Relaxed structures from a DFT study of one Y atom on free-standing monolayer h-BN with a four-atom hole (one B and its three neighbours)

They can include metastable forms and reference structures, such as a clean host or a free molecule. Learned potentials proposed many of the starting structures, and made any amorphous part.

A slab (B35N33Y, net moment 1 μB), relaxed in r2SCAN+rVV10:
69
Lattice="14.9964 0 0 -7.4982 12.9873 0 0 0 14" pbc="T T F"
N -1.213 3.615 6.622
N 1.211 3.615 6.632
B -2.47 4.312 6.65
B -0.001 4.373 6.597
N -2.498 5.765 6.613
N -0.001 5.801 6.572
N 2.496 5.765 6.635
B -3.749 6.494 6.642
B -1.254 6.502 6.575
B 1.252 6.502 6.588
N -3.759 7.943 6.607
N -1.253 7.94 6.559
N 1.25 7.94 6.573
N 3.756 7.943 6.632
B -5.005 8.689 6.638
B -2.5 8.655 6.57
B -0.001 8.661 6.563
B 2.498 8.655 6.591
N -4.988 10.131 6.592
N -2.485 10.093 6.568
N -0.001 10.105 6.577
N 2.482 10.092 6.587
N 4.985 10.13 6.609
B -3.722 10.806 6.589
B -1.247 10.825 6.59
B 1.245 10.825 6.599
B 3.719 10.805 6.605
N -3.77 12.235 6.643
N -1.261 12.27 6.64
N 1.259 12.269 6.644
N 4.923 1.425 6.745
N 7.497 1.442 6.731
N 10.072 1.425 6.74
B -0.994 2.182 6.704
B 0.991 2.183 6.71
B 8.782 2.15 6.746
N 3.694 3.554 6.739
N 11.3 3.554 6.722
B 2.467 4.312 6.667
B 4.968 4.304 6.746
B 10.027 4.304 6.731
N 4.996 5.769 6.726
N 9.998 5.769 6.706
B 3.746 6.494 6.666
B 6.252 6.523 6.743
B 8.742 6.523 6.732
N 6.266 7.999 6.736
N 8.728 8 6.724
B 5.002 8.689 6.657
B -6.13 11.018 6.662
B 6.128 11.018 6.669
N 3.768 12.235 6.65
B -5.114 12.774 6.727
B 5.112 12.774 6.728
B -2.534 12.972 6.674
B -0.001 12.986 6.673
B 2.531 12.972 6.677
N 2.254 1.308 6.759
N 12.74 1.308 6.754
B 3.613 2.09 6.76
B 11.381 2.091 6.751
B 6.212 2.15 6.75
N 6.232 3.597 6.769
N 8.762 3.597 6.761
B 7.497 4.326 6.765
N 7.497 5.784 6.762
B 7.497 8.796 6.759
N 7.497 10.348 6.755
Y 0 0.015 7.441

A slab (B35N33Y, net moment 1 μB), relaxed in r2SCAN+rVV10:
69
Lattice="14.9964 0 0 -7.4982 12.9873 0 0 0 14" pbc="T T F"
N 1.217 3.604 6.605
B -0.001 4.363 6.604
N -2.499 5.762 6.648
N -0.002 5.791 6.586
N 2.496 5.762 6.625
B -1.255 6.496 6.603
B 1.251 6.496 6.589
N -3.759 7.943 6.649
N -1.254 7.935 6.586
N 1.246 7.933 6.575
N 3.752 7.942 6.629
B -2.501 8.653 6.604
B -0.004 8.657 6.573
B 2.493 8.651 6.589
N -2.485 10.091 6.588
N -0.005 10.101 6.576
N 2.473 10.086 6.58
N 4.972 10.13 6.631
B -3.721 10.806 6.606
B -1.248 10.824 6.591
B 1.239 10.822 6.59
B 3.709 10.8 6.603
N -3.769 12.24 6.607
N 3.76 12.229 6.631
N -1.261 12.269 6.627
N 1.255 12.267 6.631
N 4.934 1.428 6.73
N 7.5 1.443 6.716
N 10.069 1.423 6.731
B -1.01 2.173 6.729
B 1.019 2.171 6.668
B 6.219 2.154 6.737
B 8.783 2.151 6.738
N -1.215 3.607 6.651
N 3.703 3.56 6.729
N 11.299 3.551 6.743
B -2.471 4.308 6.679
B 2.474 4.31 6.651
B 4.974 4.31 6.736
B 10.026 4.306 6.748
N 5 5.775 6.715
N 9.997 5.772 6.732
B -3.749 6.494 6.677
B 3.747 6.495 6.657
B 6.254 6.532 6.737
B 8.741 6.531 6.747
N 6.266 8.01 6.731
N 8.725 8.011 6.743
B -5.003 8.694 6.68
B 4.997 8.694 6.662
N -4.983 10.133 6.652
B -6.122 11.027 6.73
B 6.101 11.038 6.709
B -5.109 12.785 6.668
B 5.111 12.753 6.709
B -2.53 12.976 6.652
B -0.001 12.986 6.659
B 2.528 12.969 6.662
N 2.284 1.319 6.754
N 12.736 1.299 6.757
B 3.628 2.095 6.758
B 11.378 2.085 6.756
N 6.237 3.602 6.759
N 8.764 3.599 6.763
B 7.5 4.331 6.763
N 7.498 5.791 6.762
B 7.494 8.812 6.756
N 7.492 10.382 6.757
Y 7.483 12.979 7.427
